Relaxed structures from a DFT study of HF adsorbed on α-cristobalite SiO2(101) with 4.9 Si-CH3 per nm²

They can include metastable forms and reference structures, such as a clean host or a free molecule. Learned potentials proposed many of the starting structures, and made any amorphous part.

A slab (C8FH33O56Si32), relaxed in r2SCAN+rVV10 with the first 40 atoms held:
130
Lattice="12.8567 0 0 -2.0524 12.6918 0 0 0 26" pbc="T T F"
H 7.08 2.814 5
H 3.353 5.987 5
H -0.375 9.16 5
H 8.755 12.333 5
H 1.73 0.184 5.474
H 10.859 3.357 5.474
H 7.132 6.53 5.474
H 3.405 9.703 5.474
O 5.86 1.102 6.332
O 2.133 4.275 6.332
O 11.262 7.448 6.332
O 7.535 10.621 6.332
Si 6.589 2.542 6.355
Si 2.862 5.715 6.355
Si -0.866 8.888 6.355
Si 8.264 12.061 6.355
Si 2.254 0.294 6.843
O 9.267 0.518 6.773
Si 11.383 3.467 6.843
O 5.539 3.691 6.773
Si 7.656 6.64 6.843
O 1.812 6.864 6.773
Si 3.929 9.813 6.843
O 10.941 10.037 6.773
O 0 2.816 6.898
O 9.129 5.989 6.898
O 5.402 9.162 6.898
O 1.675 12.335 6.898
Si 5.232 0.017 7.345
O 2.383 1.84 7.29
Si 1.505 3.19 7.345
O 11.512 5.013 7.29
Si 10.634 6.363 7.345
O 7.785 8.186 7.29
Si 6.907 9.536 7.345
O 4.058 11.358 7.29
O 7.806 2.577 7.414
O 4.078 5.75 7.414
O 0.351 8.923 7.414
O 9.48 12.096 7.414
Si 9.103 1.72 7.842
Si 5.376 4.893 7.841
Si 1.648 8.065 7.841
Si 10.777 11.239 7.842
O 10.408 2.674 7.865
O 6.681 5.846 7.864
O 2.953 9.016 7.868
O -0.774 12.19 7.865
O 5.266 0.63 8.843
O 1.553 3.812 8.837
O 10.677 6.985 8.837
O 6.958 10.163 8.837
O 8.897 1.122 9.324
O 5.165 4.295 9.32
O 1.437 7.466 9.329
O 10.566 10.637 9.322
Si 4.755 0.344 10.349
O 0.302 2.079 10.348
Si 1.041 3.51 10.335
Si 10.19 6.708 10.348
O 5.719 8.424 10.335
Si 6.443 9.866 10.337
O 9.478 5.264 10.408
O 1.977 11.592 10.368
O 11.026 0.585 10.803
Si 9.557 1.256 10.79
O 3.711 1.485 10.804
O 7.316 3.774 10.77
Si 5.839 4.429 10.78
O -0.017 4.653 10.772
O 3.593 6.95 10.802
Si 2.122 7.601 10.78
O 9.143 7.846 10.802
O -0.165 10.103 10.803
Si -1.629 10.781 10.788
O 5.393 11.005 10.789
O 9.706 2.802 11.247
O 5.987 5.975 11.234
O -1.473 12.328 11.231
Si 12.512 0.969 11.339
Si 5.086 7.322 11.344
O 2.218 9.135 11.27
O 5.985 0.38 11.401
O 2.263 3.563 11.392
Si 8.789 4.14 11.354
O 11.452 6.782 11.368
O 7.661 9.902 11.403
Si 1.315 10.489 11.354
O 8.601 0.485 11.835
O 4.896 3.645 11.822
Si -0.161 5.858 11.845
O 1.224 6.747 11.848
O 10.273 10.026 11.845
Si 3.57 2.713 11.869
Si 8.97 9.06 11.87
Si 5.239 12.22 11.859
H 2.332 5.991 12.972
C 12.425 1.556 13.085
C 8.646 4.702 13.106
C 5.025 7.94 13.078
C 1.217 11.083 13.097
H 11.605 2.268 13.194
H 7.811 5.399 13.198
H 4.169 8.608 13.199
H 0.414 11.817 13.186
H 5.921 8.498 13.349
H 0.485 2.051 13.41
H 2.14 11.557 13.432
H 9.542 5.208 13.467
C 3.385 2.125 13.601
H 11.622 4.567 13.635
C -0.391 5.253 13.565
F 2.879 5.612 13.639
C 8.791 8.442 13.594
C 5.057 11.614 13.588
H 2.577 1.403 13.717
H 7.995 7.705 13.693
H 4.254 10.885 13.694
H 12.233 0.718 13.758
H 8.446 3.853 13.762
H 4.897 7.111 13.775
H 0.993 10.255 13.772
H 4.311 1.647 13.927
H 0.501 4.725 13.908
H 9.725 7.974 13.913
H 5.986 11.137 13.91
H 3.192 2.977 14.257
H -0.569 6.085 14.25
H 8.581 9.266 14.28
H 4.857 12.447 14.265

A slab (C8FH33O56Si32), relaxed in r2SCAN+rVV10 with the first 40 atoms held:
130
Lattice="12.8567 0 0 -2.0524 12.6918 0 0 0 26" pbc="T T F"
H 7.08 2.814 5
H 3.353 5.987 5
H -0.375 9.16 5
H 8.755 12.333 5
H 1.73 0.184 5.474
H 10.859 3.357 5.474
H 7.132 6.53 5.474
H 3.405 9.703 5.474
O 5.86 1.102 6.332
O 2.133 4.275 6.332
O 11.262 7.448 6.332
O 7.535 10.621 6.332
Si 6.589 2.542 6.355
Si 2.862 5.715 6.355
Si -0.866 8.888 6.355
Si 8.264 12.061 6.355
Si 2.254 0.294 6.843
O 9.267 0.518 6.773
Si 11.383 3.467 6.843
O 5.539 3.691 6.773
Si 7.656 6.64 6.843
O 1.812 6.864 6.773
Si 3.929 9.813 6.843
O 10.941 10.037 6.773
O 0 2.816 6.898
O 9.129 5.989 6.898
O 5.402 9.162 6.898
O 1.675 12.335 6.898
Si 5.232 0.017 7.345
O 2.383 1.84 7.29
Si 1.505 3.19 7.345
O 11.512 5.013 7.29
Si 10.634 6.363 7.345
O 7.785 8.186 7.29
Si 6.907 9.536 7.345
O 4.058 11.358 7.29
O 7.806 2.577 7.414
O 4.078 5.75 7.414
O 0.351 8.923 7.414
O 9.48 12.096 7.414
Si 9.103 1.72 7.842
Si 5.376 4.892 7.841
Si 1.648 8.066 7.839
Si 10.778 11.239 7.842
O 10.408 2.673 7.865
O 6.681 5.845 7.865
O 2.954 9.016 7.867
O -0.774 12.192 7.864
O 5.277 0.637 8.839
O 1.557 3.804 8.841
O 10.676 6.983 8.839
O 6.95 10.152 8.841
O 8.893 1.125 9.324
O 5.163 4.296 9.322
O 1.433 7.465 9.324
O 10.572 10.64 9.322
Si 4.741 0.378 10.339
Si 1.027 3.553 10.342
Si 10.144 6.729 10.34
Si 6.414 9.895 10.341
O 0.247 2.144 10.388
O 9.398 5.301 10.385
O 5.653 8.472 10.373
O 1.925 11.649 10.364
O 0.018 4.751 10.741
O 11.005 0.602 10.827
Si 9.541 1.283 10.794
O 3.716 1.552 10.757
O 7.282 3.777 10.816
Si 5.818 4.457 10.789
O 3.55 6.949 10.834
Si 2.102 7.649 10.776
O 9.119 7.899 10.763
O -0.176 10.122 10.837
Si -1.638 10.808 10.792
O 5.387 11.068 10.755
O 9.699 2.837 11.22
O 5.972 6.011 11.211
O 2.245 9.195 11.21
O -1.48 12.365 11.205
O 5.953 0.408 11.412
Si 12.492 0.993 11.355
O 2.236 3.586 11.418
Si 8.767 4.163 11.354
O 11.37 6.772 11.402
Si 5.045 7.338 11.36
O 7.626 9.926 11.415
Si 1.312 10.524 11.359
O 8.568 0.54 11.844
O 4.851 3.714 11.844
Si -0.184 5.915 11.846
O 10.241 10.073 11.843
Si 3.555 2.738 11.857
O 1.122 6.917 11.864
Si 8.949 9.091 11.857
Si 5.219 12.255 11.854
C 12.415 1.537 13.116
C 8.677 4.719 13.111
C 4.975 7.89 13.115
C 1.253 11.082 13.113
H 7.84 5.409 13.235
H 11.588 2.236 13.25
H 4.146 8.585 13.261
H 0.372 11.708 13.27
H 0.472 2.034 13.445
H 9.582 5.231 13.441
H 1.492 7.464 13.399
H 5.891 8.389 13.432
H 2.13 11.665 13.395
C 3.382 2.093 13.571
H 11.709 4.534 13.637
C -0.346 5.268 13.558
C 8.787 8.446 13.573
C 5.045 11.606 13.567
H 2.597 1.342 13.655
H 8.001 7.697 13.664
H 4.237 10.881 13.658
H 12.238 0.68 13.77
H 8.507 3.866 13.771
H 4.801 7.039 13.777
H 1.186 10.221 13.782
H 4.321 1.63 13.885
H 0.584 4.783 13.862
H 9.728 7.985 13.881
H 5.972 11.114 13.869
H 3.16 2.903 14.269
H -0.544 6.075 14.267
F 1.701 7.808 14.254
H 8.57 9.257 14.271
H 4.855 12.419 14.27

A slab (C8FH33O56Si32), relaxed in r2SCAN+rVV10 with the first 40 atoms held:
130
Lattice="12.8567 0 0 -2.0524 12.6918 0 0 0 26" pbc="T T F"
H 7.08 2.814 5
H 3.353 5.987 5
H -0.375 9.16 5
H 8.755 12.333 5
H 1.73 0.184 5.474
H 10.859 3.357 5.474
H 7.132 6.53 5.474
H 3.405 9.703 5.474
O 5.86 1.102 6.332
O 2.133 4.275 6.332
O 11.262 7.448 6.332
O 7.535 10.621 6.332
Si 6.589 2.542 6.355
Si 2.862 5.715 6.355
Si -0.866 8.888 6.355
Si 8.264 12.061 6.355
Si 2.254 0.294 6.843
O 9.267 0.518 6.773
Si 11.383 3.467 6.843
O 5.539 3.691 6.773
Si 7.656 6.64 6.843
O 1.812 6.864 6.773
Si 3.929 9.813 6.843
O 10.941 10.037 6.773
O 0 2.816 6.898
O 9.129 5.989 6.898
O 5.402 9.162 6.898
O 1.675 12.335 6.898
Si 5.232 0.017 7.345
O 2.383 1.84 7.29
Si 1.505 3.19 7.345
O 11.512 5.013 7.29
Si 10.634 6.363 7.345
O 7.785 8.186 7.29
Si 6.907 9.536 7.345
O 4.058 11.358 7.29
O 7.806 2.577 7.414
O 4.078 5.75 7.414
O 0.351 8.923 7.414
O 9.48 12.096 7.414
Si 9.102 1.72 7.839
Si 5.376 4.893 7.842
Si 1.648 8.066 7.842
Si 10.778 11.238 7.841
O 10.408 2.67 7.867
O 6.68 5.846 7.864
O 2.953 9.019 7.864
O -0.774 12.191 7.864
O 5.274 0.637 8.839
O 1.549 3.807 8.841
O 10.679 6.984 8.838
O 6.959 10.15 8.841
O 8.888 1.12 9.324
O 5.17 4.295 9.323
O 1.438 7.471 9.324
O 10.565 10.642 9.322
Si 4.743 0.384 10.341
Si 1.012 3.55 10.341
Si 10.144 6.725 10.338
Si 6.43 9.899 10.343
O 0.25 2.128 10.372
O 9.38 5.305 10.363
O 5.649 8.491 10.39
O 1.945 11.647 10.386
O 5.422 11.098 10.742
O 11.005 0.604 10.835
Si 9.557 1.304 10.776
O 3.718 1.553 10.763
O 7.278 3.777 10.838
Si 5.817 4.463 10.793
O -0.014 4.723 10.755
O 3.55 6.948 10.827
Si 2.087 7.629 10.793
O 9.118 7.899 10.758
O -0.172 10.125 10.815
Si -1.636 10.804 10.788
O 9.7 2.85 11.21
O 5.975 6.02 11.206
O 2.245 9.183 11.22
O -1.482 12.358 11.209
O 5.968 0.427 11.403
Si 12.501 0.994 11.36
O 2.224 3.581 11.415
Si 8.767 4.18 11.358
O 11.355 6.755 11.412
Si 5.037 7.34 11.356
O 7.639 9.934 11.418
Si 1.313 10.509 11.354
O 4.839 3.728 11.844
O 1.113 6.888 11.844
O 10.254 10.061 11.845
Si 5.219 12.263 11.847
O 8.577 0.574 11.864
Si 3.547 2.746 11.857
Si -0.183 5.91 11.854
Si 8.958 9.085 11.857
C 12.433 1.547 13.115
C 8.707 4.741 13.111
C 4.959 7.882 13.118
C 1.223 11.063 13.111
H 0.396 11.766 13.233
H 11.586 2.219 13.269
H 7.84 5.39 13.258
H 4.125 8.573 13.253
H 8.942 1.13 13.397
H 0.482 2.071 13.422
H 9.596 5.303 13.399
H 5.868 8.387 13.445
H 2.134 11.56 13.447
C 3.384 2.101 13.573
C -0.357 5.261 13.567
C 8.786 8.442 13.572
H 4.264 10.874 13.638
C 5.059 11.615 13.559
H 2.591 1.359 13.666
H 11.701 4.525 13.655
H 7.992 7.7 13.66
H 12.289 0.692 13.78
H 8.613 3.884 13.781
H 4.79 7.023 13.771
H 1.036 10.211 13.769
H 4.321 1.631 13.879
H 0.576 4.782 13.874
H 9.72 7.97 13.882
H 5.993 11.137 13.864
F 9.15 1.478 14.251
H 3.175 2.913 14.272
H -0.561 6.073 14.268
H 8.575 9.255 14.27
H 4.854 12.42 14.268

A slab (C8FH33O56Si32), relaxed in r2SCAN+rVV10 with the first 40 atoms held:
130
Lattice="12.8567 0 0 -2.0524 12.6918 0 0 0 26" pbc="T T F"
H 7.08 2.814 5
H 3.353 5.987 5
H -0.375 9.16 5
H 8.755 12.333 5
H 1.73 0.184 5.474
H 10.859 3.357 5.474
H 7.132 6.53 5.474
H 3.405 9.703 5.474
O 5.86 1.102 6.332
O 2.133 4.275 6.332
O 11.262 7.448 6.332
O 7.535 10.621 6.332
Si 6.589 2.542 6.355
Si 2.862 5.715 6.355
Si -0.866 8.888 6.355
Si 8.264 12.061 6.355
Si 2.254 0.294 6.843
O 9.267 0.518 6.773
Si 11.383 3.467 6.843
O 5.539 3.691 6.773
Si 7.656 6.64 6.843
O 1.812 6.864 6.773
Si 3.929 9.813 6.843
O 10.941 10.037 6.773
O 0 2.816 6.898
O 9.129 5.989 6.898
O 5.402 9.162 6.898
O 1.675 12.335 6.898
Si 5.232 0.017 7.345
O 2.383 1.84 7.29
Si 1.505 3.19 7.345
O 11.512 5.013 7.29
Si 10.634 6.363 7.345
O 7.785 8.186 7.29
Si 6.907 9.536 7.345
O 4.058 11.358 7.29
O 7.806 2.577 7.414
O 4.078 5.75 7.414
O 0.351 8.923 7.414
O 9.48 12.096 7.414
Si 9.103 1.719 7.841
Si 5.376 4.893 7.84
Si 1.648 8.066 7.841
Si 10.778 11.239 7.841
O 10.408 2.672 7.865
O 6.68 5.846 7.865
O 2.954 9.018 7.865
O -0.774 12.191 7.865
O 5.274 0.631 8.842
O 1.549 3.806 8.841
O 10.677 6.977 8.842
O 6.952 10.157 8.84
O 8.891 1.118 9.32
O 5.164 4.295 9.322
O 1.437 7.469 9.322
O 10.567 10.638 9.32
Si 4.745 0.36 10.342
Si 1.019 3.533 10.341
Si 10.147 6.704 10.341
O 5.665 8.45 10.341
Si 6.419 9.88 10.336
O 0.268 2.106 10.365
O 9.395 5.277 10.365
O 1.939 11.625 10.369
O 11.01 0.587 10.813
Si 9.546 1.266 10.787
O 3.714 1.525 10.769
O 7.281 3.762 10.82
Si 5.817 4.439 10.79
O -0.015 4.697 10.768
O 3.547 6.937 10.825
Si 2.082 7.62 10.793
O 9.113 7.867 10.769
O -0.176 10.105 10.821
Si -1.639 10.789 10.79
O 5.381 11.034 10.774
O 9.698 2.818 11.222
O 5.968 5.994 11.224
O 2.241 9.169 11.232
O -1.482 12.34 11.222
Si 12.497 0.977 11.346
Si 8.771 4.147 11.348
Si 5.043 7.322 11.32
O 5.962 0.393 11.409
O 2.233 3.567 11.412
O 11.36 6.736 11.413
O 7.624 9.897 11.416
Si 1.31 10.499 11.353
O 8.58 0.512 11.836
O 4.848 3.695 11.841
O 1.118 6.866 11.842
O 10.244 10.042 11.837
Si 3.549 2.72 11.857
Si -0.18 5.891 11.857
Si 8.95 9.063 11.857
Si 5.224 12.238 11.858
C 12.41 1.544 13.099
C 8.689 4.713 13.102
C 4.985 7.925 13.071
H 4.205 8.687 13.146
C 1.222 11.07 13.104
H 11.587 2.253 13.214
H 7.846 5.395 13.229
H 0.387 11.764 13.22
H 0.467 2.038 13.43
H 9.591 5.237 13.42
H 5.946 8.361 13.356
H 2.127 11.582 13.43
C 3.379 2.087 13.577
C -0.349 5.256 13.576
C 8.784 8.43 13.578
C 5.051 11.615 13.58
H 2.58 1.353 13.673
H 11.703 4.527 13.674
H 4.745 7.095 13.741
H 8.022 7.656 13.668
H 4.217 10.923 13.696
H 12.218 0.698 13.762
H 8.534 3.862 13.769
H 1.047 10.224 13.773
H 4.311 1.608 13.885
H 0.58 4.77 13.881
H 9.733 7.997 13.901
H 5.963 11.099 13.887
H 3.179 2.905 14.272
H -0.542 6.074 14.273
H 8.535 9.238 14.27
H 4.894 12.442 14.277
H 5.023 8.754 15.072
F 5.091 9.09 15.934
